Relaxed structures from a DFT study of an adlayer of OH on Ni(111)

They can include metastable forms and reference structures, such as a clean host or a free molecule. Learned potentials proposed many of the starting structures, and made any amorphous part.

A slab (HNi64O, net moment 40 μB), relaxed in rev-vdW-DF2 with the first 32 atoms held:
66
Lattice="9.8909 0 0 -4.9455 8.5658 0 0 0 22.5" pbc="T T F"
Ni 0 0 6
Ni 2.473 0 6
Ni 4.946 0 6
Ni 7.418 0 6
Ni -1.236 2.141 6
Ni 1.236 2.141 6
Ni 3.709 2.141 6
Ni 6.182 2.141 6
Ni -2.473 4.283 6
Ni 0 4.283 6
Ni 2.473 4.283 6
Ni 4.946 4.283 6
Ni -3.709 6.424 6
Ni -1.236 6.424 6
Ni 1.236 6.424 6
Ni 3.709 6.424 6
Ni 0 1.428 8.019
Ni 2.473 1.428 8.019
Ni 4.946 1.428 8.019
Ni 7.418 1.428 8.019
Ni -1.236 3.569 8.019
Ni 1.236 3.569 8.019
Ni 3.709 3.569 8.019
Ni 6.182 3.569 8.019
Ni -2.473 5.71 8.019
Ni 0 5.71 8.019
Ni 2.473 5.71 8.019
Ni 4.946 5.71 8.019
Ni -3.709 7.852 8.019
Ni -1.236 7.852 8.019
Ni 1.236 7.852 8.019
Ni 3.709 7.852 8.019
Ni 1.24 0.711 10.032
Ni 3.716 0.711 10.026
Ni 8.656 0.711 10.027
Ni 0.003 2.855 10.027
Ni 2.476 2.856 10.026
Ni 4.954 2.856 10.041
Ni 7.417 2.856 10.042
Ni 1.24 4.997 10.024
Ni 6.185 4.989 10.041
Ni -2.467 7.134 10.026
Ni 0.004 7.136 10.024
Ni 2.475 7.135 10.024
Ni 4.947 7.134 10.026
Ni 6.187 0.731 10.059
Ni -1.249 4.984 10.059
Ni 3.729 4.985 10.059
Ni -1.193 2.116 12.01
Ni 1.24 2.138 12.03
Ni 3.673 2.119 12.008
Ni 0.023 4.282 12.025
Ni 2.457 4.284 12.025
Ni -1.223 6.437 12.025
Ni 1.239 6.423 12.026
Ni 3.7 6.437 12.025
Ni -3.707 6.467 12.008
Ni -0.004 8.548 12.025
Ni 2.484 8.546 12.025
Ni -4.94 8.564 12.03
Ni -2.469 8.563 12.03
Ni 6.188 2.071 12.096
Ni -2.409 4.313 12.096
Ni 4.889 4.315 12.094
O 6.183 3.568 13.356
H 6.174 3.573 14.329

A slab (HNi64O, net moment 40.2 μB), relaxed in rev-vdW-DF2 with the first 32 atoms held:
66
Lattice="9.8909 0 0 -4.9455 8.5658 0 0 0 22.5" pbc="T T F"
Ni 0 0 6
Ni 2.473 0 6
Ni 4.946 0 6
Ni 7.418 0 6
Ni -1.236 2.141 6
Ni 1.236 2.141 6
Ni 3.709 2.141 6
Ni 6.182 2.141 6
Ni -2.473 4.283 6
Ni 0 4.283 6
Ni 2.473 4.283 6
Ni 4.946 4.283 6
Ni -3.709 6.424 6
Ni -1.236 6.424 6
Ni 1.236 6.424 6
Ni 3.709 6.424 6
Ni 0 1.428 8.019
Ni 2.473 1.428 8.019
Ni 4.946 1.428 8.019
Ni 7.418 1.428 8.019
Ni -1.236 3.569 8.019
Ni 1.236 3.569 8.019
Ni 3.709 3.569 8.019
Ni 6.182 3.569 8.019
Ni -2.473 5.71 8.019
Ni 0 5.71 8.019
Ni 2.473 5.71 8.019
Ni 4.946 5.71 8.019
Ni -3.709 7.852 8.019
Ni -1.236 7.852 8.019
Ni 1.236 7.852 8.019
Ni 3.709 7.852 8.019
Ni 1.242 0.71 10.02
Ni 3.723 0.708 10.047
Ni 6.175 0.707 10.046
Ni 8.656 0.71 10.02
Ni 0.004 2.856 10.02
Ni 2.476 2.852 10.028
Ni 4.95 2.853 10.029
Ni 7.423 2.853 10.028
Ni -1.234 5.006 10.046
Ni 1.243 5.006 10.046
Ni 3.714 4.994 10.029
Ni 6.186 4.994 10.029
Ni -2.46 7.129 10.047
Ni 0.004 7.136 10.034
Ni 2.468 7.128 10.046
Ni 4.95 7.137 10.028
Ni 0.004 0 12.024
Ni 2.439 0.02 12.009
Ni 7.46 0.017 12.009
Ni -1.232 2.139 12.024
Ni 1.238 2.138 12.024
Ni 3.709 2.155 12.025
Ni 6.19 2.152 12.025
Ni 0.006 4.239 12.009
Ni 2.489 4.27 12.026
Ni 4.95 4.28 12.032
Ni 7.413 4.271 12.025
Ni 3.728 6.417 12.026
Ni 6.17 6.418 12.025
Ni 4.946 0.043 12.1
Ni -1.273 6.402 12.1
Ni 1.283 6.397 12.104
O 0.008 7.134 13.399
H 0.017 7.129 14.373

A slab (HNi64O, net moment 40 μB), relaxed in rev-vdW-DF2 with the first 32 atoms held:
66
Lattice="9.8909 0 0 -4.9455 8.5658 0 0 0 22.5" pbc="T T F"
Ni 0 0 6
Ni 2.473 0 6
Ni 4.946 0 6
Ni 7.418 0 6
Ni -1.236 2.141 6
Ni 1.236 2.141 6
Ni 3.709 2.141 6
Ni 6.182 2.141 6
Ni -2.473 4.283 6
Ni 0 4.283 6
Ni 2.473 4.283 6
Ni 4.946 4.283 6
Ni -3.709 6.424 6
Ni -1.236 6.424 6
Ni 1.236 6.424 6
Ni 3.709 6.424 6
Ni 0 1.428 8.019
Ni 2.473 1.428 8.019
Ni 4.946 1.428 8.019
Ni 7.418 1.428 8.019
Ni -1.236 3.569 8.019
Ni 1.236 3.569 8.019
Ni 3.709 3.569 8.019
Ni 6.182 3.569 8.019
Ni -2.473 5.71 8.019
Ni 0 5.71 8.019
Ni 2.473 5.71 8.019
Ni 4.946 5.71 8.019
Ni -3.709 7.852 8.019
Ni -1.236 7.852 8.019
Ni 1.236 7.852 8.019
Ni 3.709 7.852 8.019
Ni 1.236 0.714 10.041
Ni 3.713 0.714 10.026
Ni 6.185 0.715 10.025
Ni 8.663 0.714 10.04
Ni 0.004 2.848 10.04
Ni 4.949 2.855 10.023
Ni -1.235 4.993 10.025
Ni 1.242 4.993 10.025
Ni 3.714 4.994 10.023
Ni 6.184 4.994 10.023
Ni -2.471 7.135 10.026
Ni 0.004 7.136 10.032
Ni 2.479 7.136 10.025
Ni 2.46 2.843 10.058
Ni 7.438 2.844 10.058
Ni 4.95 7.155 10.058
Ni 3.732 2.141 12.024
Ni 6.167 2.143 12.025
Ni 0.002 4.325 12.007
Ni 2.486 4.295 12.024
Ni 4.948 4.282 12.025
Ni 7.41 4.296 12.025
Ni -3.697 6.405 12.024
Ni -1.231 6.423 12.029
Ni 1.24 6.422 12.03
Ni 3.705 6.407 12.024
Ni -2.429 8.541 12.009
Ni 2.437 8.543 12.007
Ni 0.004 8.562 12.029
Ni 1.3 2.172 12.092
Ni 8.598 2.174 12.091
Ni 4.951 8.496 12.093
O 0.002 1.427 13.353
H -0.005 1.434 14.326

A slab (H4Ni64O4, net moment 41 μB), relaxed in rev-vdW-DF2 with the first 32 atoms held:
72
Lattice="9.8909 0 0 -4.9455 8.5658 0 0 0 22.5" pbc="T T F"
Ni 0 0 6
Ni 2.473 0 6
Ni 4.946 0 6
Ni 7.418 0 6
Ni -1.236 2.141 6
Ni 1.236 2.141 6
Ni 3.709 2.141 6
Ni 6.182 2.141 6
Ni -2.473 4.283 6
Ni 0 4.283 6
Ni 2.473 4.283 6
Ni 4.946 4.283 6
Ni -3.709 6.424 6
Ni -1.236 6.424 6
Ni 1.236 6.424 6
Ni 3.709 6.424 6
Ni 0 1.428 8.019
Ni 2.473 1.428 8.019
Ni 4.946 1.428 8.019
Ni 7.418 1.428 8.019
Ni -1.236 3.569 8.019
Ni 1.236 3.569 8.019
Ni 3.709 3.569 8.019
Ni 6.182 3.569 8.019
Ni -2.473 5.71 8.019
Ni 0 5.71 8.019
Ni 2.473 5.71 8.019
Ni 4.946 5.71 8.019
Ni -3.709 7.852 8.019
Ni -1.236 7.852 8.019
Ni 1.236 7.852 8.019
Ni 3.709 7.852 8.019
Ni 1.235 0.715 10.017
Ni 3.72 0.713 10.018
Ni 6.18 0.715 10.017
Ni 8.665 0.713 10.018
Ni 0.006 2.846 10.018
Ni 4.952 2.846 10.018
Ni -1.238 4.998 10.017
Ni 1.247 4.996 10.018
Ni 3.708 4.998 10.017
Ni 6.193 4.996 10.018
Ni -2.466 7.129 10.018
Ni 2.479 7.129 10.018
Ni 2.48 2.851 10.108
Ni 7.426 2.851 10.108
Ni 0.007 7.134 10.108
Ni 4.953 7.134 10.108
Ni 0.005 4.28 11.95
Ni 4.95 4.28 11.95
Ni -2.468 8.563 11.95
Ni 2.478 8.563 11.95
Ni 1.275 2.156 12.085
Ni 3.685 2.155 12.086
Ni 6.221 2.156 12.085
Ni 8.631 2.155 12.086
Ni 2.48 4.242 12.085
Ni 7.425 4.242 12.085
Ni -1.197 6.439 12.085
Ni 1.213 6.438 12.086
Ni 3.748 6.439 12.085
Ni 6.158 6.438 12.086
Ni 0.007 8.525 12.086
Ni 4.953 8.525 12.086
O 0.007 1.424 13.391
O 4.952 1.424 13.391
O -2.466 5.707 13.391
O 2.48 5.707 13.391
H 0.001 1.427 14.363
H 4.946 1.428 14.363
H -2.472 5.71 14.363
H 2.474 5.71 14.363

A slab (H4Ni64O4, net moment 40.8 μB), relaxed in rev-vdW-DF2 with the first 32 atoms held:
72
Lattice="9.8909 0 0 -4.9455 8.5658 0 0 0 22.5" pbc="T T F"
Ni 0 0 6
Ni 2.473 0 6
Ni 4.946 0 6
Ni 7.418 0 6
Ni -1.236 2.141 6
Ni 1.236 2.141 6
Ni 3.709 2.141 6
Ni 6.182 2.141 6
Ni -2.473 4.283 6
Ni 0 4.283 6
Ni 2.473 4.283 6
Ni 4.946 4.283 6
Ni -3.709 6.424 6
Ni -1.236 6.424 6
Ni 1.236 6.424 6
Ni 3.709 6.424 6
Ni 0 1.428 8.019
Ni 2.473 1.428 8.019
Ni 4.946 1.428 8.019
Ni 7.418 1.428 8.019
Ni -1.236 3.569 8.019
Ni 1.236 3.569 8.019
Ni 3.709 3.569 8.019
Ni 6.182 3.569 8.019
Ni -2.473 5.71 8.019
Ni 0 5.71 8.019
Ni 2.473 5.71 8.019
Ni 4.946 5.71 8.019
Ni -3.709 7.852 8.019
Ni -1.236 7.852 8.019
Ni 1.236 7.852 8.019
Ni 3.709 7.852 8.019
Ni 3.716 0.704 10.015
Ni 8.66 0.706 10.023
Ni 0.016 2.844 10.016
Ni 2.472 2.856 10.023
Ni 4.957 2.854 10.015
Ni 7.419 2.855 10.021
Ni 1.254 4.989 10.016
Ni 6.181 4.989 10.019
Ni -2.466 7.143 10.019
Ni 0.001 7.138 10.021
Ni 2.482 7.138 10.023
Ni 4.942 7.141 10.024
Ni 1.242 0.714 10.112
Ni 6.19 0.709 10.106
Ni -1.249 5.004 10.069
Ni 3.712 4.993 10.113
Ni 3.731 2.129 11.942
Ni -1.205 2.152 11.967
Ni -0.012 4.29 11.972
Ni -3.703 6.421 11.953
Ni 1.243 6.392 11.967
Ni 0.045 0.028 12.088
Ni 2.452 0.009 12.076
Ni 4.992 0.005 12.084
Ni 7.4 0.011 12.084
Ni 1.251 2.142 12.129
Ni 6.201 2.099 12.084
Ni -2.42 4.295 12.086
Ni 2.479 4.27 12.129
Ni 4.927 4.297 12.076
Ni -1.221 6.373 12.086
Ni 3.707 6.372 12.089
O 6.186 3.565 13.383
O 3.723 7.845 13.383
O -1.231 7.85 13.383
O 1.84 3.22 13.64
H 1.099 3.648 14.116
H 6.153 3.561 14.354
H -1.244 7.88 14.354
H 3.703 7.86 14.355

A slab (H4Ni64O4, net moment 41.1 μB), relaxed in rev-vdW-DF2 with the first 32 atoms held:
72
Lattice="9.8909 0 0 -4.9455 8.5658 0 0 0 22.5" pbc="T T F"
Ni 0 0 6
Ni 2.473 0 6
Ni 4.946 0 6
Ni 7.418 0 6
Ni -1.236 2.141 6
Ni 1.236 2.141 6
Ni 3.709 2.141 6
Ni 6.182 2.141 6
Ni -2.473 4.283 6
Ni 0 4.283 6
Ni 2.473 4.283 6
Ni 4.946 4.283 6
Ni -3.709 6.424 6
Ni -1.236 6.424 6
Ni 1.236 6.424 6
Ni 3.709 6.424 6
Ni 0 1.428 8.019
Ni 2.473 1.428 8.019
Ni 4.946 1.428 8.019
Ni 7.418 1.428 8.019
Ni -1.236 3.569 8.019
Ni 1.236 3.569 8.019
Ni 3.709 3.569 8.019
Ni 6.182 3.569 8.019
Ni -2.473 5.71 8.019
Ni 0 5.71 8.019
Ni 2.473 5.71 8.019
Ni 4.946 5.71 8.019
Ni -3.709 7.852 8.019
Ni -1.236 7.852 8.019
Ni 1.236 7.852 8.019
Ni 3.709 7.852 8.019
Ni 3.711 0.712 10.015
Ni 8.658 0.708 10.015
Ni 2.476 2.849 10.015
Ni 7.42 2.853 10.015
Ni 1.238 4.995 10.015
Ni 6.186 4.991 10.015
Ni 0.004 7.132 10.015
Ni 4.947 7.136 10.015
Ni 1.23 0.702 10.055
Ni 6.21 0.722 10.07
Ni 4.939 2.844 10.055
Ni 0.028 2.863 10.069
Ni -1.243 4.985 10.055
Ni 3.737 5.005 10.069
Ni -2.445 7.146 10.07
Ni 2.467 7.127 10.055
Ni 0.019 0.002 12.04
Ni 4.961 0 11.976
Ni -1.221 2.141 11.976
Ni 3.728 2.143 12.04
Ni -2.454 4.285 12.04
Ni 2.488 4.283 11.976
Ni -3.694 6.424 11.976
Ni 1.256 6.426 12.04
Ni 7.386 0.02 12.083
Ni 6.193 2.089 12.083
Ni 1.204 2.161 12.083
Ni 0.012 4.23 12.083
Ni 4.913 4.303 12.083
Ni -1.269 6.444 12.083
Ni 3.721 6.372 12.083
Ni -2.461 8.513 12.083
O 2.483 1.424 13.382
O 6.192 3.565 13.382
O 0.011 5.706 13.382
O 3.72 7.848 13.382
H 2.495 1.433 14.354
H 6.203 3.574 14.354
H 0.021 5.714 14.354
H 3.732 7.856 14.354

A slab (H4Ni64O4, net moment 41 μB), relaxed in rev-vdW-DF2 with the first 32 atoms held:
72
Lattice="9.8909 0 0 -4.9455 8.5658 0 0 0 22.5" pbc="T T F"
Ni 0 0 6
Ni 2.473 0 6
Ni 4.946 0 6
Ni 7.418 0 6
Ni -1.236 2.141 6
Ni 1.236 2.141 6
Ni 3.709 2.141 6
Ni 6.182 2.141 6
Ni -2.473 4.283 6
Ni 0 4.283 6
Ni 2.473 4.283 6
Ni 4.946 4.283 6
Ni -3.709 6.424 6
Ni -1.236 6.424 6
Ni 1.236 6.424 6
Ni 3.709 6.424 6
Ni 0 1.428 8.019
Ni 2.473 1.428 8.019
Ni 4.946 1.428 8.019
Ni 7.418 1.428 8.019
Ni -1.236 3.569 8.019
Ni 1.236 3.569 8.019
Ni 3.709 3.569 8.019
Ni 6.182 3.569 8.019
Ni -2.473 5.71 8.019
Ni 0 5.71 8.019
Ni 2.473 5.71 8.019
Ni 4.946 5.71 8.019
Ni -3.709 7.852 8.019
Ni -1.236 7.852 8.019
Ni 1.236 7.852 8.019
Ni 3.709 7.852 8.019
Ni 3.711 0.708 10.021
Ni 8.662 0.717 10.031
Ni 2.474 2.849 10.022
Ni 4.973 2.84 10.042
Ni 7.422 2.848 10.022
Ni 1.242 4.978 10.018
Ni 6.183 4.995 9.998
Ni -2.465 7.14 10.023
Ni 0.001 7.141 10.02
Ni 2.483 7.135 10.012
Ni 4.943 7.142 10.021
Ni 1.242 0.71 10.099
Ni 6.184 0.702 10.082
Ni -0.007 2.841 10.053
Ni -1.208 5.006 10.069
Ni 3.699 4.996 10.078
Ni 3.754 2.154 11.976
Ni -2.494 4.325 11.974
Ni 4.967 4.278 12.014
Ni 1.238 6.407 11.95
Ni 6.182 6.391 11.972
Ni 2.441 8.526 12.024
Ni 0.042 0.008 12.075
Ni 2.448 0.016 12.081
Ni 4.979 0.017 12.064
Ni 1.248 2.102 12.076
Ni 6.188 2.167 12.14
Ni 8.625 2.17 12.07
Ni -0.038 4.308 12.08
Ni 2.53 4.285 12.083
Ni -1.24 6.379 12.088
Ni 3.727 6.355 12.091
O 1.239 3.565 13.375
O -1.227 7.86 13.38
O 3.711 7.86 13.357
O 7.453 2.085 13.642
H 7.429 2.94 14.117
H 1.25 3.536 14.347
H 3.627 8.044 14.309
H -1.236 7.893 14.352

A slab (H6Ni64O6, net moment 41.6 μB), relaxed in rev-vdW-DF2 with the first 32 atoms held:
76
Lattice="9.8909 0 0 -4.9455 8.5658 0 0 0 22.5" pbc="T T F"
Ni 0 0 6
Ni 2.473 0 6
Ni 4.946 0 6
Ni 7.418 0 6
Ni -1.236 2.141 6
Ni 1.236 2.141 6
Ni 3.709 2.141 6
Ni 6.182 2.141 6
Ni -2.473 4.283 6
Ni 0 4.283 6
Ni 2.473 4.283 6
Ni 4.946 4.283 6
Ni -3.709 6.424 6
Ni -1.236 6.424 6
Ni 1.236 6.424 6
Ni 3.709 6.424 6
Ni 0 1.428 8.019
Ni 2.473 1.428 8.019
Ni 4.946 1.428 8.019
Ni 7.418 1.428 8.019
Ni -1.236 3.569 8.019
Ni 1.236 3.569 8.019
Ni 3.709 3.569 8.019
Ni 6.182 3.569 8.019
Ni -2.473 5.71 8.019
Ni 0 5.71 8.019
Ni 2.473 5.71 8.019
Ni 4.946 5.71 8.019
Ni -3.709 7.852 8.019
Ni -1.236 7.852 8.019
Ni 1.236 7.852 8.019
Ni 3.709 7.852 8.019
Ni 3.72 0.704 10.009
Ni 8.655 0.708 10.028
Ni 2.469 2.845 9.993
Ni 4.982 2.862 10.047
Ni 7.429 2.863 10.05
Ni -1.235 4.986 9.999
Ni 1.237 5.001 10.023
Ni 3.702 4.994 10.039
Ni 6.179 4.996 10.021
Ni 0.025 7.141 10.023
Ni -2.478 7.151 9.998
Ni 1.252 0.724 10.074
Ni 6.187 0.702 10.06
Ni -0.003 2.848 10.086
Ni 2.483 7.129 10.123
Ni 4.944 7.129 10.054
Ni 3.741 2.139 11.929
Ni -1.24 6.441 11.9
Ni 2.465 4.22 11.981
Ni -0.046 4.295 12.033
Ni -3.678 6.466 12.018
Ni -4.914 8.56 11.994
Ni 2.479 0.03 12.092
Ni 4.93 0.011 12.082
Ni 1.249 2.136 12.14
Ni -1.201 2.153 12.071
Ni 6.151 2.166 12.071
Ni 4.91 4.261 12.066
Ni 7.388 4.293 12.055
Ni 1.235 6.412 12.125
Ni 2.49 8.494 12.093
Ni 3.716 6.39 12.156
O 7.424 1.413 13.369
O -2.756 5.553 13.504
O 2.002 3.202 13.603
O 0.355 5.437 13.588
O -1.23 8.422 13.597
O 4.373 5.285 13.652
H 1.309 3.741 14.048
H 3.639 4.815 14.101
H 6.353 5.353 14.068
H -0.406 5.844 14.053
H 3.68 0.646 14.173
H 7.454 1.409 14.342

A slab (H6Ni64O6, net moment 41.7 μB), relaxed in rev-vdW-DF2 with the first 32 atoms held:
76
Lattice="9.8909 0 0 -4.9455 8.5658 0 0 0 22.5" pbc="T T F"
Ni 0 0 6
Ni 2.473 0 6
Ni 4.946 0 6
Ni 7.418 0 6
Ni -1.236 2.141 6
Ni 1.236 2.141 6
Ni 3.709 2.141 6
Ni 6.182 2.141 6
Ni -2.473 4.283 6
Ni 0 4.283 6
Ni 2.473 4.283 6
Ni 4.946 4.283 6
Ni -3.709 6.424 6
Ni -1.236 6.424 6
Ni 1.236 6.424 6
Ni 3.709 6.424 6
Ni 0 1.428 8.019
Ni 2.473 1.428 8.019
Ni 4.946 1.428 8.019
Ni 7.418 1.428 8.019
Ni -1.236 3.569 8.019
Ni 1.236 3.569 8.019
Ni 3.709 3.569 8.019
Ni 6.182 3.569 8.019
Ni -2.473 5.71 8.019
Ni 0 5.71 8.019
Ni 2.473 5.71 8.019
Ni 4.946 5.71 8.019
Ni -3.709 7.852 8.019
Ni -1.236 7.852 8.019
Ni 1.236 7.852 8.019
Ni 3.709 7.852 8.019
Ni 1.238 0.698 10.027
Ni 3.722 0.702 10.05
Ni 6.181 0.73 10.039
Ni 8.645 0.695 10.038
Ni 2.486 2.841 9.995
Ni 7.446 2.848 10.039
Ni -1.242 4.99 10.05
Ni 1.229 4.994 9.995
Ni 3.721 5.004 9.995
Ni 6.198 4.996 10.027
Ni -0.001 7.145 10.027
Ni 4.956 7.147 10.05
Ni 0.016 2.856 10.063
Ni 4.943 2.857 10.063
Ni -2.466 7.134 10.092
Ni 2.48 7.123 10.064
Ni 2.481 4.278 11.931
Ni 1.269 2.174 12.008
Ni 4.909 4.28 12.008
Ni 1.267 6.38 12.009
Ni 4.971 0.03 12.073
Ni -1.179 2.085 12.06
Ni 3.753 2.174 12.062
Ni 6.21 2.205 12.06
Ni -2.442 4.245 12.074
Ni 0.024 4.228 12.062
Ni -3.667 6.44 12.073
Ni -1.261 6.438 12.072
Ni 3.669 6.431 12.062
Ni -2.463 8.522 12.073
Ni 2.413 8.543 12.062
Ni 4.914 8.559 12.073
O 2.469 1.417 13.359
O 0.01 5.717 13.358
O 4.964 5.699 13.357
O -0.58 1.051 13.656
O 6.812 3.235 13.655
O 1.221 8.547 13.655
H 8.577 0.557 14.079
H 6.102 0.864 14.077
H 7.607 2.849 14.078
H 2.222 1.4 14.3
H 5.085 5.515 14.306
H 0.105 5.926 14.304

A slab (H6Ni64O6, net moment 41.7 μB), relaxed in rev-vdW-DF2 with the first 32 atoms held:
76
Lattice="9.8909 0 0 -4.9455 8.5658 0 0 0 22.5" pbc="T T F"
Ni 0 0 6
Ni 2.473 0 6
Ni 4.946 0 6
Ni 7.418 0 6
Ni -1.236 2.141 6
Ni 1.236 2.141 6
Ni 3.709 2.141 6
Ni 6.182 2.141 6
Ni -2.473 4.283 6
Ni 0 4.283 6
Ni 2.473 4.283 6
Ni 4.946 4.283 6
Ni -3.709 6.424 6
Ni -1.236 6.424 6
Ni 1.236 6.424 6
Ni 3.709 6.424 6
Ni 0 1.428 8.019
Ni 2.473 1.428 8.019
Ni 4.946 1.428 8.019
Ni 7.418 1.428 8.019
Ni -1.236 3.569 8.019
Ni 1.236 3.569 8.019
Ni 3.709 3.569 8.019
Ni 6.182 3.569 8.019
Ni -2.473 5.71 8.019
Ni 0 5.71 8.019
Ni 2.473 5.71 8.019
Ni 4.946 5.71 8.019
Ni -3.709 7.852 8.019
Ni -1.236 7.852 8.019
Ni 1.236 7.852 8.019
Ni 3.709 7.852 8.019
Ni 1.239 0.698 10.032
Ni 6.182 0.732 10.039
Ni 8.646 0.697 10.039
Ni 2.483 2.838 9.995
Ni 7.441 2.847 10.042
Ni -1.244 4.991 10.045
Ni 1.229 4.992 9.991
Ni 3.723 5.002 9.995
Ni 6.198 4.997 10.027
Ni -0.001 7.145 10.031
Ni 3.725 0.7 10.052
Ni 0.015 2.855 10.061
Ni 4.943 2.857 10.062
Ni -2.464 7.133 10.097
Ni 2.481 7.118 10.058
Ni 4.958 7.149 10.051
Ni 2.478 4.277 11.93
Ni 1.258 2.181 12.015
Ni 0.021 4.25 12.045
Ni 4.905 4.28 12.007
Ni 1.277 6.372 11.999
Ni 2.427 8.529 12.041
Ni 4.977 0.035 12.074
Ni 9.856 -0.001 12.083
Ni -1.186 2.095 12.061
Ni 3.747 2.172 12.056
Ni 6.199 2.203 12.075
Ni -2.435 4.245 12.072
Ni -3.67 6.443 12.077
Ni -1.26 6.427 12.078
Ni 3.675 6.426 12.064
Ni -2.458 8.518 12.077
O 2.474 1.422 13.352
O -0.019 5.685 13.409
O 4.97 5.695 13.364
O 6.219 0.003 13.633
O 6.758 3.289 13.627
O 9.265 1.064 13.65
H 8.492 0.618 14.057
H 7.452 2.796 14.11
H 1.193 7.691 14.058
H 2.332 1.412 14.314
H -0.199 5.445 14.336
H 5.115 5.464 14.298

A slab (H6Ni64O6, net moment 41.4 μB), relaxed in rev-vdW-DF2 with the first 32 atoms held:
76
Lattice="9.8909 0 0 -4.9455 8.5658 0 0 0 22.5" pbc="T T F"
Ni 0 0 6
Ni 2.473 0 6
Ni 4.946 0 6
Ni 7.418 0 6
Ni -1.236 2.141 6
Ni 1.236 2.141 6
Ni 3.709 2.141 6
Ni 6.182 2.141 6
Ni -2.473 4.283 6
Ni 0 4.283 6
Ni 2.473 4.283 6
Ni 4.946 4.283 6
Ni -3.709 6.424 6
Ni -1.236 6.424 6
Ni 1.236 6.424 6
Ni 3.709 6.424 6
Ni 0 1.428 8.019
Ni 2.473 1.428 8.019
Ni 4.946 1.428 8.019
Ni 7.418 1.428 8.019
Ni -1.236 3.569 8.019
Ni 1.236 3.569 8.019
Ni 3.709 3.569 8.019
Ni 6.182 3.569 8.019
Ni -2.473 5.71 8.019
Ni 0 5.71 8.019
Ni 2.473 5.71 8.019
Ni 4.946 5.71 8.019
Ni -3.709 7.852 8.019
Ni -1.236 7.852 8.019
Ni 1.236 7.852 8.019
Ni 3.709 7.852 8.019
Ni 3.711 0.685 10.013
Ni 8.654 0.7 10.017
Ni 2.466 2.849 10.002
Ni 4.958 2.842 9.991
Ni 7.41 2.848 10.004
Ni 0.017 2.861 10.03
Ni -1.25 4.984 10.022
Ni 1.249 5 10.03
Ni 6.18 5.011 10.016
Ni 0.009 7.137 10.03
Ni 4.946 7.147 10.042
Ni 1.244 0.71 10.108
Ni 6.191 0.694 10.115
Ni 3.707 4.979 10.05
Ni -2.48 7.129 10.07
Ni 2.479 7.124 10.087
Ni 3.727 2.13 11.907
Ni -1.228 2.171 11.932
Ni 4.936 4.229 11.985
Ni -2.469 4.29 12.029
Ni -0.044 4.261 12.008
Ni -1.26 6.394 12.003
Ni 2.491 0.012 12.12
Ni 4.953 0.03 12.116
Ni 7.444 0.017 12.14
Ni 0.006 0.091 12.088
Ni 6.192 2.096 12.076
Ni 1.25 2.165 12.123
Ni 2.499 4.249 12.06
Ni 1.279 6.448 12.064
Ni 3.72 6.362 12.064
Ni -3.717 6.478 12.088
O 6.198 3.62 13.38
O 0.032 5.797 13.409
O 1.937 3.214 13.614
O 4.963 6.199 13.577
O -1.222 8.491 13.646
O 8.69 0.063 13.667
H 1.264 3.708 14.124
H 4.739 7.027 14.065
H 3.666 0.75 14.168
H 8.661 0.911 14.151
H 5.965 4.087 14.206
H -0.213 6.335 14.188

A slab (H8Ni64O8, net moment 42.6 μB), relaxed in rev-vdW-DF2 with the first 32 atoms held:
80
Lattice="9.8909 0 0 -4.9455 8.5658 0 0 0 22.5" pbc="T T F"
Ni 0 0 6
Ni 2.473 0 6
Ni 4.946 0 6
Ni 7.418 0 6
Ni -1.236 2.141 6
Ni 1.236 2.141 6
Ni 3.709 2.141 6
Ni 6.182 2.141 6
Ni -2.473 4.283 6
Ni 0 4.283 6
Ni 2.473 4.283 6
Ni 4.946 4.283 6
Ni -3.709 6.424 6
Ni -1.236 6.424 6
Ni 1.236 6.424 6
Ni 3.709 6.424 6
Ni 0 1.428 8.019
Ni 2.473 1.428 8.019
Ni 4.946 1.428 8.019
Ni 7.418 1.428 8.019
Ni -1.236 3.569 8.019
Ni 1.236 3.569 8.019
Ni 3.709 3.569 8.019
Ni 6.182 3.569 8.019
Ni -2.473 5.71 8.019
Ni 0 5.71 8.019
Ni 2.473 5.71 8.019
Ni 4.946 5.71 8.019
Ni -3.709 7.852 8.019
Ni -1.236 7.852 8.019
Ni 1.236 7.852 8.019
Ni 3.709 7.852 8.019
Ni 1.229 0.701 10.016
Ni 3.734 0.719 10.041
Ni 6.202 0.693 10.037
Ni 7.413 2.827 10.03
Ni -0.013 2.863 9.985
Ni 2.489 2.878 10.006
Ni 4.964 2.854 10.027
Ni 6.176 5.006 9.996
Ni 2.466 7.114 10.019
Ni -2.45 7.154 10.02
Ni 8.686 0.706 10.069
Ni -1.245 5.001 10.052
Ni 1.238 4.974 10.088
Ni 3.705 4.987 10.09
Ni 0 7.125 10.095
Ni 4.953 7.146 10.053
Ni 1.232 2.184 11.881
Ni 2.504 0.078 12.001
Ni 3.698 2.197 11.989
Ni 7.356 4.232 11.971
Ni 4.984 4.321 12.042
Ni 3.759 6.402 12.013
Ni -3.659 6.451 11.999
Ni 2.502 8.537 11.994
Ni 6.203 2.051 12.069
Ni -1.214 2.151 12.055
Ni -0.071 4.258 12.052
Ni 1.18 6.365 12.083
Ni -1.258 6.458 12.13
Ni 0.018 8.543 12.086
Ni 0.109 0.09 12.301
Ni 2.472 4.277 12.335
O 3.629 7.78 13.364
O 5.631 0.962 13.599
O -0.606 3.19 13.603
O 6.151 4.038 13.572
O -2.518 6.394 13.622
O 1.558 0.362 13.681
O 3.115 2.892 13.704
O 1.792 5.551 13.707
H 6.389 4.908 13.984
H -2.645 7.281 14.041
H 1.766 1.237 14.075
H 4.914 1.418 14.086
H -1.392 3.511 14.091
H 3.801 3.388 14.196
H 1.092 5.074 14.197
H 3.36 7.651 14.292
